Relaxed structures: GaGeTe on GeBi2Te4

In the stack, the two sheets are strained by up to about 3% to share a cell.

The stack (Bi24Ga26Ge38Te74), relaxed in r2SCAN+rVV10:
162
Lattice="14.7872 0 0 -7.3936 12.8061 0 0 0 36.9092" pbc="T T F"
Te 0.001 0 6.945
Te 7.396 0 6.945
Te 3.698 2.135 6.949
Te 11.091 2.134 6.949
Te -0.001 4.269 6.949
Te 7.395 4.269 6.95
Te -3.698 6.405 6.946
Te 3.696 6.402 6.946
Te -0.001 8.537 6.949
Te 7.393 8.538 6.949
Te -3.696 10.674 6.949
Te 3.697 10.67 6.949
Bi 4.927 -0.001 8.714
Bi 12.324 0.002 8.715
Bi 1.231 2.133 8.715
Bi 8.625 2.132 8.713
Bi -2.462 4.268 8.714
Bi 4.927 4.27 8.713
Bi 1.234 6.404 8.714
Bi 8.628 6.403 8.713
Bi -2.463 8.535 8.714
Bi 4.929 8.54 8.713
Bi -6.161 10.673 8.714
Bi 1.232 10.674 8.715
Te 2.469 0.001 10.828
Te -1.234 2.135 10.825
Te 6.166 2.136 10.837
Te 2.466 4.271 10.831
Te 9.855 4.271 10.836
Te -1.236 6.407 10.833
Te 6.162 6.401 10.84
Te -4.93 8.539 10.836
Te 2.463 8.534 10.835
Te -1.23 10.673 10.835
Te 6.161 10.667 10.83
Te 2.465 12.803 10.832
Ge -0.001 0.003 12.506
Ge 7.391 0.002 12.494
Ge 3.687 2.134 12.496
Ge 11.097 2.133 12.497
Ge 0.001 4.261 12.499
Ge 7.393 4.267 12.491
Ge -3.694 6.397 12.495
Ge 3.697 6.404 12.495
Ge 0.002 8.535 12.492
Ge 7.395 8.543 12.494
Ge -3.703 10.673 12.494
Ge 3.704 10.68 12.495
Te 1.227 2.137 14.14
Te 4.939 12.803 14.142
Te 4.928 0.01 14.157
Te 8.632 2.133 14.164
Te 4.925 4.27 14.168
Te 12.319 4.26 14.15
Te 1.225 6.395 14.157
Te 8.625 6.404 14.172
Te -2.47 8.54 14.161
Te 4.934 8.536 14.164
Te -6.16 10.682 14.151
Te 1.239 10.67 14.16
Bi -1.232 10.678 16.25
Bi 2.462 0.01 16.281
Bi 9.867 0 16.268
Bi 6.164 2.143 16.278
Bi 13.554 2.13 16.29
Bi 2.463 4.269 16.283
Bi 9.854 4.268 16.287
Bi -1.243 6.396 16.263
Bi 6.163 6.401 16.289
Bi 2.471 8.528 16.26
Bi 9.852 8.538 16.275
Bi 6.17 10.669 16.285
Te 7.421 0 18.025
Te 11.076 6.419 18.047
Te -0.012 8.532 18.006
Te -3.695 10.699 18.029
Te 3.706 10.651 18.034
Te 0.003 0.004 18.066
Te 3.702 2.139 18.056
Te 11.103 2.128 18.058
Te -0.019 4.262 18.051
Te 7.402 4.269 18.066
Te 3.684 6.384 18.053
Te 7.389 8.544 18.062
Te 13.397 1.815 21.745
Te 5.419 3.782 21.746
Te 8.277 6.723 21.746
Te 2.583 0.82 21.758
Te 9.403 2.789 21.754
Te 1.455 4.775 21.762
Te -2.521 5.739 21.77
Te 4.292 7.743 21.768
Te 0.309 8.717 21.819
Te -3.673 9.673 21.79
Te 7.141 10.683 21.751
Te 3.147 11.678 21.782
Te -0.846 12.643 21.797
Ga 0.314 0.178 23.004
Ga 11.127 1.163 23.008
Ga 7.123 2.153 23.009
Ga 3.15 3.129 23.004
Ga -0.821 4.104 23.01
Ga 9.979 5.079 23.003
Ga 5.993 6.081 22.993
Ga 2.021 7.068 23.019
Ga -1.978 8.031 23.027
Ga 8.827 9.012 23.003
Ga 4.878 10.037 23.008
Ga 0.879 11.021 23.033
Ga -3.117 11.981 23.022
Ge 0.306 0.174 25.438
Ge 11.122 1.156 25.441
Ge 7.143 2.142 25.441
Ge 3.158 3.127 25.439
Ge -0.824 4.107 25.442
Ge 9.981 5.096 25.437
Ge 6.002 6.08 25.431
Ge 2.018 7.059 25.446
Ge 8.835 9.039 25.437
Ge 4.858 10.02 25.439
Ge -3.11 11.996 25.449
Ge -1.971 8.047 25.452
Ge 0.876 11.004 25.456
Ge 8.847 0.497 26.223
Ge 4.865 1.489 26.222
Ge 0.882 2.47 26.224
Ge 11.687 3.453 26.223
Ge 7.708 4.439 26.219
Ge 3.727 5.424 26.22
Ge -0.261 6.406 26.223
Ge -4.248 7.394 26.221
Ge 6.564 8.379 26.217
Ge 2.584 9.359 26.221
Ge -1.404 10.349 26.223
Ge -5.383 11.339 26.222
Ge 5.43 12.317 26.222
Ga 4.861 1.483 28.65
Ga 7.707 4.443 28.646
Ga 3.731 5.421 28.647
Ga -4.245 7.398 28.647
Ga 6.564 8.378 28.642
Ga 2.585 9.36 28.648
Ga -1.397 10.348 28.65
Ga -5.383 11.334 28.649
Ga 5.426 12.316 28.649
Ga 8.843 0.503 28.65
Ga 0.877 2.465 28.652
Ga 11.684 3.46 28.651
Ga -0.253 6.406 28.65
Te 2.585 0.825 29.887
Te 13.388 1.812 29.886
Te 9.411 2.801 29.888
Te 5.433 3.781 29.887
Te 1.452 4.765 29.885
Te -2.534 5.757 29.885
Te 8.27 6.739 29.887
Te 4.292 7.721 29.886
Te 0.31 8.706 29.886
Te -3.674 9.694 29.886
Te 7.131 10.675 29.886
Te 3.152 11.661 29.885
Te -0.826 12.647 29.886
